Relaxed structures: In0.5625Al0.125Ga0.3125P/GaP0.5625Sb0.4375 on Al0.0625Ga0.9375As(001)

Each layer is strained to the substrate's lattice, and an alloy is one quasirandom cell.

A superlattice of the two layers (Al2Ga33In13P39Sb9), relaxed in r2SCAN:
96
Lattice="7.9931 0 0 0 7.9931 0 0 0 34.532" pbc="T T T"
Ga 3.991 0.102 0.641
Ga 0.045 4.006 0.578
In 0.007 7.973 0.572
Ga 3.96 3.918 0.664
P 6.016 3.984 1.885
P 5.902 0.028 2.005
P 1.986 4.069 1.991
P 2.093 7.913 2.053
Ga 2.04 5.968 3.442
In 2.009 2.017 3.479
In 5.982 2.046 3.518
In 5.958 5.963 3.476
P 0.122 6 4.84
P 0.021 1.995 4.991
P 3.877 5.887 4.961
P 3.971 2.107 5.06
Al 3.941 4.015 6.439
In 3.94 7.973 6.445
In 0.072 4.034 6.454
In 0.076 7.958 6.462
P 5.889 4.022 7.766
P 6 7.985 7.889
P 2.124 4.011 7.988
P 2.013 0.002 8.11
Ga 2.038 2.042 9.383
In 5.958 2.044 9.357
Al 2.037 5.968 9.379
In 5.954 5.965 9.367
P 0.097 5.886 10.725
P 0.104 2.11 10.751
P 3.897 6.002 10.846
P 3.892 2.002 10.874
Ga 0.049 4.015 12.158
Ga 3.955 4.022 12.176
In 0.057 7.98 12.16
Ga 3.935 7.976 12.202
P 5.998 4.003 13.426
P 2.001 4.094 13.547
P 5.9 7.991 13.509
P 2.088 7.892 13.687
In 5.959 2.021 15.013
In 2.035 2.051 15.03
In 5.979 5.975 15.033
Ga 2.011 5.936 15.053
P 0.005 2.028 16.512
P 3.894 5.942 16.513
P 0.099 5.963 16.476
P 3.993 2.03 16.613
Ga 0.117 0.01 17.743
Ga 3.857 7.96 17.807
Ga 0.009 3.98 17.876
Ga 3.987 4.009 17.945
P 1.962 0.015 19.21
P 1.97 3.98 19.233
P 6.024 3.986 19.278
Sb 6.01 7.97 19.258
Ga 1.901 5.993 20.504
Ga 1.981 2.003 20.591
Ga 6.143 5.848 20.72
Ga 5.995 2.107 20.758
P 0.057 2.015 22.014
P 3.921 2.025 22.02
P 0.099 5.967 22.034
Sb 3.948 5.98 22.103
Ga 0.116 0.005 23.347
Ga 0.135 3.982 23.374
Ga 3.855 0.183 23.507
Ga 3.828 3.824 23.539
P 1.936 0.052 24.89
Sb 6.033 0.066 24.929
P 1.929 3.94 24.902
Sb 6.027 3.938 24.938
Ga 1.971 5.975 26.156
Ga 1.869 2.017 26.321
Ga 5.966 6.006 26.464
Ga 6.189 1.995 26.639
P 0.124 2.03 27.949
Sb 3.942 2.002 27.936
Sb 0.069 5.981 27.937
Sb 3.88 5.967 27.947
Ga 0.168 0.163 29.367
Ga 0.052 3.849 29.48
Ga 3.798 7.991 29.542
Ga 3.974 3.971 29.616
Sb 6.036 0.038 30.866
P 1.922 0.053 30.947
P 1.973 3.946 30.908
P 6.038 3.909 30.86
Ga 6.164 5.825 32.224
Ga 1.859 5.973 32.171
Ga 1.998 2.028 32.35
Ga 5.98 2.117 32.442
P 0.026 5.876 33.647
Sb 4 5.987 33.645
P 0.025 2.105 33.702
P 3.959 2.03 33.77
